Relaxed point defects in AlInAs2 (P-4m2)

Each is one defect in a periodic cell, named by the atoms that it adds and removes. Nearby atoms may have rearranged, and its site needn't be the most stable one. Unless it was free, the lattice is the bulk crystal's, which may come from another functional.

One interstitial Al atom (Al13As24In12, charge +3), relaxed in r2SCAN:
49
Lattice="-4.1576 -8.3153 -5.8945 4.1576 -8.3153 5.8945 -8.3153 4.1576 5.8945" pbc="T T T"
In -2.105 -10.396 -2.946
In -6.336 -6.253 -2.836
In -2.082 -6.233 -2.769
As -2.099 -12.473 -1.378
As -6.199 -4.135 -1.353
As -6.223 -8.354 -1.343
As -2.075 -8.361 -1.324
As -2.082 -4.111 -1.311
Al -4.158 -12.451 -0.028
Al -0.09 -12.388 0.002
Al -4.155 -8.319 0.001
Al -0.013 -8.311 0.027
Al -8.238 -4.234 0.001
Al -4.155 -4.171 0.029
Al -0.011 -4.163 0.025
Al -0.088 -0.084 0.003
As 0.004 -14.551 1.337
As -4.105 -10.395 1.328
As -4.117 -6.256 1.343
As -0.001 -6.237 1.34
As -8.315 -2.075 1.347
As -4.181 -2.08 1.339
As 0.006 -10.373 1.371
As -8.347 -6.273 1.354
As -0.018 -2.101 1.365
In -6.243 -10.39 2.766
In -6.221 -6.126 2.834
In 2.054 -6.236 2.945
In -2.101 -2.1 2.942
In -2.067 -10.372 2.956
In 2.073 -10.39 2.962
In -2.052 -6.22 2.956
In -6.12 -2.08 3.066
As -2.051 -8.3 4.534
As 2.055 -8.31 4.528
As -2.076 -4.156 4.544
As -6.242 -12.467 4.551
As -6.242 -8.32 4.557
As -6.252 -4.198 4.575
As -6.247 0.041 4.571
Al -6.234 -10.393 5.889
Al 0.003 -8.325 5.892
Al -4.071 -8.236 5.89
Al -4.135 -4.158 5.873
Al -4.141 -0.01 5.881
As 0.058 -6.22 7.201
As -4.218 -2.085 7.207
As -4.176 -6.204 7.253
In -2.044 -6.347 8.724

One interstitial In atom (Al12As24In13, charge +3), loosely relaxed in r2SCAN:
49
Lattice="-4.1576 -8.3153 -5.8945 4.1576 -8.3153 5.8945 -8.3153 4.1576 5.8945" pbc="T T T"
In -2.105 -10.393 -2.946
In -6.393 -6.256 -2.781
In -2.087 -6.23 -2.76
As -2.117 -12.473 -1.389
As -6.23 -8.367 -1.322
As -2.076 -8.363 -1.324
As -6.194 -4.124 -1.344
As -2.073 -4.101 -1.315
Al -0.118 -12.373 -0.006
Al -8.297 -8.328 0.009
Al -4.153 -8.318 0.003
Al -0.015 -8.308 0.024
Al -8.227 -4.239 0.004
Al -4.139 -4.164 0.024
Al -0.007 -4.163 0.024
Al -0.11 -0.102 -0.004
As -4.107 -10.396 1.325
As -4.098 -6.247 1.329
As -0.001 -6.235 1.333
As -4.167 -2.08 1.345
As -0.111 -14.552 1.385
As -0.004 -10.367 1.369
As -8.345 -6.268 1.358
As -8.206 -2.069 1.408
As -0.017 -2.107 1.368
In -6.25 -10.39 2.756
In -6.207 -6.066 2.792
In 2.066 -10.394 2.949
In 2.048 -6.24 2.943
In -2.09 -2.101 2.945
In -2.073 -10.372 2.952
In -2.045 -6.216 2.954
In -6.058 -2.078 3.123
As -6.245 -12.562 4.492
As -2.041 -8.298 4.524
As 2.045 -8.319 4.512
As -6.252 -8.223 4.492
As -2.078 -4.158 4.546
As -6.242 -4.201 4.59
As -6.233 0.048 4.589
In -6.236 -10.389 5.904
Al 0.009 -8.333 5.888
Al -4.058 -8.225 5.877
Al -4.131 -4.163 5.879
Al -0.006 -4.137 5.869
As -4.183 -6.209 7.247
As 0.062 -6.231 7.193
As -4.229 -2.092 7.208
In -2.047 -6.401 8.682

One interstitial In atom (Al12As24In13, charge +1), relaxed in r2SCAN:
49
Lattice="-4.1576 -8.3153 -5.8945 4.1576 -8.3153 5.8945 -8.3153 4.1576 5.8945" pbc="T T T"
In -6.253 -6.258 -2.956
In -2.049 -5.948 -2.757
In -2.049 -10.663 -2.745
As -6.227 -8.317 -1.354
As -6.145 -4.151 -1.408
As -2.054 -8.296 -1.345
As -2.087 -12.689 -1.223
As -2.052 -3.937 -1.22
Al -8.207 -4.172 -0.121
Al -4.153 -8.311 -0.015
Al -4.159 -4.126 0.052
As -4.147 -10.397 1.315
As -0.019 -10.39 1.309
As -8.285 -6.285 1.347
As -4.14 -6.234 1.327
As -0.017 -6.241 1.322
As -8.282 -2.053 1.343
As 0.004 -14.53 1.372
As -4.175 -2.054 1.373
As -0.001 -2.088 1.396
In -10.381 -4.153 1.553
In -6.242 -10.374 2.888
In -2.079 -10.374 2.917
In -6.202 -6.246 2.943
In -2.076 -6.238 2.941
In -6.226 -2.06 2.978
In -2.103 -2.088 2.967
As -6.241 -12.482 4.431
As -6.25 -8.331 4.522
As -2.107 -8.317 4.524
As 1.987 -8.317 4.502
As -6.225 -4.164 4.523
As -2.079 -4.172 4.54
As -6.232 0.013 4.56
Al 4.058 -8.318 5.777
Al -8.284 -8.322 5.91
Al -4.176 -8.31 5.858
Al -0.055 -8.321 5.891
Al -8.282 -4.153 5.875
Al -4.157 -4.175 5.869
Al -0.047 -4.187 5.929
Al -8.264 0.011 5.933
Al -4.144 -0.03 5.874
As -0.018 -6.26 7.247
As -4.175 -6.249 7.203
As -4.164 -2.101 7.203
In -2.109 -6.28 8.802
In -6.251 -6.191 8.776
In -6.244 -2.126 8.777

One interstitial In atom (Al12As24In13, charge +2, atomic moments summing to 0.6 μB), relaxed in r2SCAN:
49
Lattice="-4.1576 -8.3153 -5.8945 4.1576 -8.3153 5.8945 -8.3153 4.1576 5.8945" pbc="T T T"
In -6.25 -6.283 -2.955
In -2.05 -10.668 -2.738
In -2.038 -5.942 -2.744
As -2.062 -8.3 -1.368
As -6.124 -4.154 -1.439
As -6.244 -8.314 -1.335
As -2.084 -12.689 -1.22
As -2.058 -3.931 -1.217
Al -8.171 -4.168 -0.152
Al -4.171 -8.316 -0.012
Al -4.165 -4.137 0.059
As -4.147 -10.398 1.32
As -0.019 -10.393 1.301
As -8.304 -6.247 1.344
As -4.145 -6.242 1.328
As -0.033 -6.241 1.322
As -8.294 -2.081 1.341
As 0.025 -14.567 1.365
As -4.171 -2.06 1.368
As 0.004 -2.057 1.39
In -10.385 -4.151 1.548
In -6.233 -10.36 2.9
In -2.075 -10.36 2.91
In -6.202 -6.226 2.946
In -2.086 -6.244 2.951
In -6.218 -2.088 2.979
In -2.111 -2.074 2.981
As -6.244 -12.478 4.469
As -6.244 -8.317 4.516
As -2.109 -8.322 4.535
As 1.961 -8.313 4.483
As -6.214 -4.166 4.539
As -2.072 -4.169 4.533
As -6.24 -0.005 4.551
Al 4.018 -8.323 5.746
Al -8.264 -8.325 5.902
Al -4.181 -8.307 5.859
Al -0.063 -8.32 5.901
Al -8.276 -4.155 5.869
Al -4.14 -4.169 5.876
Al -0.051 -4.182 5.932
Al -8.257 0.011 5.933
Al -4.169 -0.027 5.879
As -4.154 -6.246 7.215
As -4.156 -2.095 7.218
As -0.01 -6.257 7.25
In -2.092 -6.289 8.82
In -6.248 -6.188 8.76
In -6.251 -2.12 8.762

In in place of one As atom (Al12As23In13, charge -2), loosely relaxed in r2SCAN:
48
Lattice="-4.1576 -8.3153 -5.8945 4.1576 -8.3153 5.8945 -8.3153 4.1576 5.8945" pbc="T T T"
In -2.101 -10.328 -2.958
In -6.169 -6.229 -2.936
In -2.145 -6.228 -2.926
As -2.118 -12.41 -1.399
As -6.263 -8.314 -1.291
As -2.042 -8.306 -1.297
As -2.031 -4.152 -1.307
As -6.26 -4.146 -1.296
Al -8.323 -8.329 0.037
Al -4.148 -8.333 0
Al 0.013 -8.293 0.026
Al 0.02 -4.186 0.026
Al -8.322 -4.114 0.026
Al -4.132 -4.129 -0.022
In 0.006 -14.56 1.207
As -0.018 -10.344 1.319
As -4.126 -6.22 1.308
As 0.007 -2.138 1.328
As -4.173 -10.412 1.358
As -8.315 -6.219 1.352
As 0.025 -6.239 1.373
As -8.302 -2.057 1.394
As -4.117 -2.066 1.35
In 2.035 -10.453 2.919
In -2.077 -10.428 2.948
In -6.195 -6.217 2.907
In -6.202 -2.067 2.93
In -6.245 -10.407 2.985
In -2.075 -6.237 2.95
In 2.085 -6.245 3.01
In -2.044 -2.044 2.961
As -6.214 -12.535 4.511
As 2.052 -8.388 4.495
As -6.223 -8.266 4.501
As -2.086 -8.326 4.537
As -6.235 -4.147 4.537
As -2.094 -4.149 4.547
As -6.227 -0.002 4.551
Al -8.338 -8.219 5.838
Al -8.325 4.046 5.84
Al -4.166 -8.33 5.892
Al 0.009 -8.313 5.877
Al -4.17 -4.166 5.903
Al -0.004 -4.178 5.893
As 0.003 -6.256 7.228
As -4.18 -6.249 7.234
As -4.174 -2.096 7.275
In -2.058 -6.258 8.793

In in place of one As atom (Al12As23In13, charge -1, atomic moments summing to 0.5 μB), relaxed in r2SCAN:
48
Lattice="-4.1576 -8.3153 -5.8945 4.1576 -8.3153 5.8945 -8.3153 4.1576 5.8945" pbc="T T T"
In -2.104 -10.322 -2.963
In -6.122 -6.322 -2.821
In -2.199 -6.138 -2.841
As -2.078 -12.412 -1.398
As -2.074 -8.291 -1.317
As -6.257 -4.162 -1.294
As -2.054 -4.068 -1.284
As -6.26 -8.391 -1.245
Al -0.087 -0.153 -0.101
Al -4.113 -12.493 0.012
Al -4.142 -8.347 0.035
Al 0.013 -4.173 0.029
Al -8.355 -4.13 0.02
Al -4.15 -4.114 0.008
In -0.012 -14.554 1.15
As -0.014 -10.344 1.288
As -8.327 -6.221 1.346
As -4.115 -6.217 1.311
As -0.017 -2.131 1.349
As -4.147 -10.426 1.377
As 0.014 -6.234 1.361
As -8.392 -2.06 1.385
As -4.163 -2.063 1.384
In -6.197 -6.183 2.881
In -6.271 -2.054 2.941
In -6.244 -10.406 2.966
In -2.048 -10.445 2.951
In -2.069 -6.26 2.96
In 2.08 -6.231 2.985
In -2.072 -2.099 2.977
As -6.173 -8.247 4.45
As -6.252 -12.515 4.519
As -2.068 -8.351 4.547
As 2.017 -8.384 4.456
As -6.232 -4.141 4.534
As -2.06 -4.187 4.57
As -6.241 0.013 4.552
Al -8.253 -8.181 5.766
Al -4.152 -8.329 5.88
Al 0.014 -8.327 5.89
Al -4.155 -4.166 5.894
Al -8.307 -4.118 5.893
Al -4.188 -0.019 5.939
As -4.133 -6.25 7.223
As 0.099 -6.261 7.247
As -4.173 -2.101 7.267
In -6.256 -6.272 8.76
In -2.01 -6.247 8.797

As in place of one In atom (Al24As49In23, charge +2), relaxed in r2SCAN:
96
Lattice="0 8.3153 11.7891 8.3153 -12.4729 0 8.3153 12.4729 0" pbc="T T T"
Al 8.354 -8.271 0.011
Al 4.111 4.201 0.008
Al 8.312 4.165 0.008
Al 12.472 4.167 0.009
As 8.292 -6.212 1.342
As 4.179 -2.092 1.337
As 8.315 -2.071 1.334
As 12.466 -2.071 1.334
As 8.299 2.079 1.34
As 12.485 2.08 1.34
As 8.32 6.241 1.345
As 12.466 6.24 1.349
As 4.178 6.26 1.341
As 8.285 10.381 1.335
As 8.375 -10.392 1.449
As 4.09 2.08 1.442
In 6.219 -6.214 2.947
In 10.393 -6.216 2.881
In 6.254 -2.091 2.941
In 10.391 -2.089 2.937
As 2.075 2.078 2.943
In 6.253 6.256 2.945
In 6.211 10.383 2.941
In 10.389 10.377 2.87
In 6.274 2.081 3.01
In 10.392 2.09 2.964
In 14.507 2.084 3.014
In 10.391 6.261 2.953
As 2.073 0.079 4.444
As 10.389 -4.188 4.536
As 6.258 -0.018 4.543
As 10.39 -0.01 4.533
As 2.072 4.074 4.452
As 6.256 4.179 4.544
As 14.519 4.182 4.548
As 6.231 8.321 4.548
As 10.387 8.363 4.545
As 6.203 12.455 4.544
As 6.232 -4.151 4.55
As 10.388 4.181 4.553
Al 8.311 -4.168 5.882
Al 8.331 -0.002 5.9
Al 12.445 -0.003 5.903
Al 4.199 0.053 5.879
Al 4.201 4.104 5.886
Al 16.571 4.103 5.891
Al 8.32 4.173 5.916
Al 12.452 4.175 5.918
Al 4.15 8.303 5.881
Al 8.306 8.336 5.89
Al 12.468 8.339 5.889
Al 8.261 12.524 5.879
As 8.335 -6.266 7.198
As 8.315 -2.089 7.23
As 8.317 2.078 7.239
As 12.467 2.078 7.24
As 4.128 6.205 7.198
As 8.306 6.265 7.247
As 12.472 6.267 7.246
As 4.152 10.382 7.231
As 8.34 10.434 7.207
As 12.443 10.436 7.207
As 4.169 2.073 7.27
As 8.3 14.542 7.272
In 6.229 -2.059 8.814
In 10.39 -2.079 8.826
In 10.391 2.099 8.839
In 2.073 6.214 8.828
In 6.209 6.239 8.832
In 14.568 6.241 8.833
In 10.39 6.253 8.844
In 6.237 10.412 8.816
In 10.392 10.407 8.843
In 6.271 2.071 8.87
In 6.197 14.541 8.872
In 10.393 14.548 8.858
As 10.391 -0.002 10.426
As 6.228 4.167 10.435
As 10.389 4.168 10.433
As 2.072 8.313 10.418
As 6.206 8.344 10.442
As 10.387 8.329 10.436
As 14.571 8.347 10.443
As 10.393 12.471 10.448
As 6.233 16.639 10.434
As 10.39 16.633 10.438
As 6.256 -0.028 10.475
As 6.214 12.442 10.475
Al 4.153 4.144 11.778
Al 8.31 4.179 11.772
Al 12.467 4.179 11.772
Al 0.03 8.28 11.787
Al 4.11 8.28 11.788
Al 8.302 8.317 11.78
Al 12.471 8.317 11.78
Al 8.307 16.618 11.775

As in place of one Al atom (Al23As49In24, charge +2), relaxed in r2SCAN:
96
Lattice="0 8.3153 11.7891 8.3153 -12.4729 0 8.3153 12.4729 0" pbc="T T T"
Al 8.313 -4.171 -0.001
Al 8.314 0.006 0.012
Al 8.313 4.18 0.003
Al 12.465 4.172 -0.001
Al 4.186 0.001 0.067
Al 12.441 0.003 0.066
As 8.317 -6.266 1.346
As 8.315 -2.086 1.337
As 12.457 -2.089 1.35
As 4.175 2.095 1.349
As 8.316 2.095 1.343
As 12.458 2.095 1.349
As 4.16 6.239 1.345
As 12.474 6.24 1.345
As 8.315 6.274 1.349
As 8.314 -10.405 1.388
As 4.172 -2.09 1.35
As 8.314 10.402 1.383
In 6.235 -6.231 2.938
In 10.399 -6.232 2.937
In 6.233 6.238 2.944
In 10.398 6.239 2.943
In 6.258 -2.072 2.955
In 10.373 -2.072 2.956
In 14.479 2.048 2.988
In 2.151 2.05 2.985
In 6.254 2.089 2.963
In 10.377 2.089 2.962
In 6.168 10.422 2.984
In 10.461 10.421 2.985
As 6.229 -4.159 4.538
As 10.396 -4.159 4.537
As 6.234 0.004 4.544
As 10.395 0.004 4.545
As 2.072 4.159 4.53
As 6.235 4.17 4.547
As 10.392 4.17 4.546
As 14.555 4.16 4.53
As 6.244 8.319 4.538
As 10.383 8.318 4.539
As 6.228 12.469 4.588
As 10.402 12.471 4.587
Al 8.312 -4.159 5.865
Al 4.179 0.003 5.919
Al 8.314 0.022 5.88
Al 12.448 0.002 5.919
Al 4.154 4.157 5.891
Al 8.313 4.168 5.894
Al 12.471 4.157 5.89
Al 4.151 8.323 5.888
Al 8.312 8.323 5.902
Al 12.471 8.321 5.888
Al 8.314 12.473 5.924
Al 8.313 16.61 5.877
As 8.317 -6.242 7.203
As 8.317 -2.076 7.204
As 4.161 2.086 7.245
As 8.316 2.088 7.236
As 12.472 2.086 7.244
As 4.167 6.248 7.239
As 8.315 6.244 7.239
As 12.466 6.246 7.24
As 8.318 10.392 7.25
As 8.318 14.556 7.245
As 4.165 10.384 7.257
As 12.469 10.383 7.258
In 6.265 -2.014 8.806
In 10.369 -2.014 8.804
In 6.242 2.099 8.833
In 10.391 2.1 8.831
In 2.06 6.18 8.801
In 6.246 6.231 8.846
In 10.385 6.231 8.845
In 14.571 6.179 8.799
In 6.234 14.54 8.835
In 10.399 14.541 8.837
In 6.245 10.403 8.855
In 10.389 10.406 8.856
As 6.226 0.011 10.435
As 10.404 0.012 10.434
As 6.238 4.158 10.443
As 10.391 4.159 10.443
As 2.088 8.318 10.404
As 6.22 8.315 10.436
As 10.408 8.315 10.435
As 14.543 8.318 10.406
As 6.237 12.478 10.446
As 10.392 12.48 10.448
As 6.221 16.627 10.433
As 10.407 16.628 10.435
Al 8.314 0.015 11.729
Al 8.312 16.617 11.723
As 8.315 -4.158 11.785
Al 4.167 4.15 11.788
Al 12.46 4.151 11.787
Al 4.163 12.486 11.787
